Relaxed surfaces of NaZr3N4 (Cmmm)

Miller indices refer to the conventional cell with roughly a = 9.2 Å, b = 6.5 Å, c = 3.2 Å. A slab's termination, or an adsorbate's site, needn't be the most stable one. Unless it was free, the lattice is the bulk crystal's, which may come from another functional.

A (021) slab (16 N, 4 Na and 12 Zr atoms), relaxed in RPBE:
32
Lattice="6.5478 0 0 0.0925 6.5471 0 0 0 22.2138" pbc="T T F"
Na 3.378 3.33 7.227
N 1.592 1.57 7.435
N 5.11 5.038 7.648
Zr 0.031 0.031 7.708
N 5.049 1.625 7.709
N 1.697 5.025 7.709
Zr 3.251 0.1 7.755
Zr 0.146 3.249 7.755
N 6.616 6.523 9.793
N 3.355 0.025 9.877
Zr 4.956 1.717 9.939
N 0.072 3.354 9.877
Zr 1.787 4.931 9.939
Zr 5.013 4.943 9.911
Na 1.716 1.692 9.995
N 3.449 3.401 10.074
N 4.99 4.92 12.14
Na 0.083 0.082 12.219
Zr 3.391 0.057 12.274
N 4.993 1.749 12.337
Zr 0.105 3.39 12.274
Zr 3.427 3.379 12.303
N 1.82 4.967 12.337
N 1.824 1.798 12.421
N 3.298 0.149 14.504
Zr 1.769 1.744 14.506
Zr 5.097 1.674 14.459
N 0.195 3.296 14.504
Zr 1.746 5.073 14.459
N 3.33 3.283 14.566
N 0.207 0.204 14.779
Na 5.062 4.991 14.987

A (021) slab with H added as an adsorbate (1 H, 16 N, 4 Na and 12 Zr atoms), relaxed in RPBE with the first 16 atoms held:
33
Lattice="6.5478 0 0 0.0925 6.5471 0 0 0 22.2138" pbc="T T F"
Na 3.378 3.33 5.977
N 1.592 1.57 6.185
N 5.11 5.038 6.398
Zr 0.031 0.031 6.458
Zr 3.251 0.1 6.505
N 5.049 1.625 6.459
Zr 0.146 3.249 6.505
N 1.697 5.025 6.459
N 6.616 6.523 8.543
N 3.355 0.025 8.627
N 0.072 3.354 8.627
Na 1.716 1.692 8.745
Zr 4.956 1.717 8.689
Zr 1.787 4.931 8.689
Zr 5.013 4.943 8.661
N 3.449 3.401 8.824
N 4.999 4.929 10.916
Na 0.078 0.077 10.982
Zr 3.403 0.053 11.012
Zr 0.101 3.401 11.011
Zr 3.432 3.385 10.999
N 4.996 1.743 11.081
N 1.814 4.972 11.082
N 1.806 1.781 11.194
Zr 1.773 1.748 13.242
Zr 4.963 1.784 13.194
Zr 1.851 4.939 13.195
N 3.363 0.222 13.282
N 0.268 3.356 13.285
N 3.344 3.296 13.362
Na 5.094 5.024 13.613
N 0.222 0.213 13.771
H 0.082 0.078 14.788

A (021) slab with H added as an adsorbate (1 H, 16 N, 4 Na and 12 Zr atoms), relaxed in RPBE with the first 16 atoms held:
33
Lattice="6.5478 0 0 0.0925 6.5471 0 0 0 22.2138" pbc="T T F"
Na 3.378 3.33 5.977
N 1.592 1.57 6.185
N 5.11 5.038 6.398
Zr 0.031 0.031 6.458
Zr 3.251 0.1 6.505
N 5.049 1.625 6.459
Zr 0.146 3.249 6.505
N 1.697 5.025 6.459
N 6.616 6.523 8.543
N 3.355 0.025 8.627
N 0.072 3.354 8.627
Na 1.716 1.692 8.745
Zr 4.956 1.717 8.689
Zr 1.787 4.931 8.689
Zr 5.013 4.943 8.661
N 3.449 3.401 8.824
N 4.962 4.948 10.866
Zr 3.353 0.031 11.013
Na 0.086 0.085 10.997
N 4.989 1.756 11.068
Zr 0.152 3.43 11.09
Zr 3.425 3.398 11.094
N 1.843 4.961 11.071
N 1.788 1.844 11.197
N 3.304 0.15 13.228
Zr 5.004 1.631 13.182
N 0.223 3.328 13.22
Zr 1.755 1.814 13.304
N 3.498 3.104 13.272
Zr 1.69 5.219 13.439
N 0.255 0.219 13.606
Na 4.964 4.922 14.109
H 2.212 4.782 15.262

A (021) slab with N added as an adsorbate (17 N, 4 Na and 12 Zr atoms), relaxed in RPBE with the first 16 atoms held:
33
Lattice="6.5478 0 0 0.0925 6.5471 0 0 0 22.2138" pbc="T T F"
Na 3.378 3.33 5.977
N 1.592 1.57 6.185
N 5.11 5.038 6.398
Zr 0.031 0.031 6.458
Zr 3.251 0.1 6.505
N 5.049 1.625 6.459
Zr 0.146 3.249 6.505
N 1.697 5.025 6.459
N 6.616 6.523 8.543
N 3.355 0.025 8.627
N 0.072 3.354 8.627
Na 1.716 1.692 8.745
Zr 4.956 1.717 8.689
Zr 1.787 4.931 8.689
Zr 5.013 4.943 8.661
N 3.449 3.401 8.824
N 5.045 4.864 10.85
Na 0.09 0.077 10.979
Zr 0.105 3.364 10.975
Zr 3.371 0.134 11.084
N 4.999 1.747 11.068
Zr 3.446 3.391 11.083
N 1.822 4.952 11.07
N 1.866 1.775 11.176
N 3.41 0.14 13.15
Zr 1.633 4.926 13.185
Zr 5.217 1.599 13.312
N 0.194 3.289 13.303
N 3.176 3.475 13.28
Zr 1.854 1.738 13.368
N 0.229 0.254 13.554
Na 5.015 4.972 14.056
N 3.537 0.641 14.452

A (021) slab with N added as an adsorbate (17 N, 4 Na and 12 Zr atoms), relaxed in RPBE with the first 16 atoms held:
33
Lattice="6.5478 0 0 0.0925 6.5471 0 0 0 22.2138" pbc="T T F"
Na 3.378 3.33 5.977
N 1.592 1.57 6.185
N 5.11 5.038 6.398
Zr 0.031 0.031 6.458
Zr 3.251 0.1 6.505
N 5.049 1.625 6.459
Zr 0.146 3.249 6.505
N 1.697 5.025 6.459
N 6.616 6.523 8.543
N 3.355 0.025 8.627
N 0.072 3.354 8.627
Na 1.716 1.692 8.745
Zr 4.956 1.717 8.689
Zr 1.787 4.931 8.689
Zr 5.013 4.943 8.661
N 3.449 3.401 8.824
N 5.011 4.914 10.847
Na 0.07 0.1 10.98
Zr 0.108 3.367 11.024
Zr 3.376 0.083 11.06
N 4.989 1.748 11.065
Zr 3.42 3.357 11.101
N 1.808 4.978 11.083
N 1.839 1.795 11.178
N 3.235 0.058 13.201
N 3.422 3.339 13.194
Zr 1.657 5.142 13.205
Zr 5.125 1.729 13.307
N 0.207 3.272 13.272
Zr 1.835 1.75 13.392
N 0.224 0.2 13.565
Na 5.042 4.987 13.989
N 3.529 2.772 14.49

A (021) slab with N added as an adsorbate (17 N, 4 Na and 12 Zr atoms), relaxed in RPBE with the first 16 atoms held:
33
Lattice="6.5478 0 0 0.0925 6.5471 0 0 0 22.2138" pbc="T T F"
Na 3.378 3.33 5.977
N 1.592 1.57 6.185
N 5.11 5.038 6.398
Zr 0.031 0.031 6.458
Zr 3.251 0.1 6.505
N 5.049 1.625 6.459
Zr 0.146 3.249 6.505
N 1.697 5.025 6.459
N 6.616 6.523 8.543
N 3.355 0.025 8.627
N 0.072 3.354 8.627
Na 1.716 1.692 8.745
Zr 4.956 1.717 8.689
Zr 1.787 4.931 8.689
Zr 5.013 4.943 8.661
N 3.449 3.401 8.824
N 5.003 4.932 10.835
Na 0.086 0.085 10.989
Zr 3.377 0.064 11.052
N 5.001 1.74 11.089
Zr 0.112 3.376 11.052
Zr 3.403 3.355 11.103
N 1.81 4.976 11.089
N 1.825 1.799 11.165
N 3.405 3.357 13.15
N 3.268 0.119 13.252
Zr 5.128 1.664 13.266
N 0.165 3.266 13.252
Zr 1.736 5.104 13.266
Zr 1.796 1.771 13.381
N 0.209 0.206 13.552
Na 5.054 4.983 14.042
N 3.195 3.15 14.496
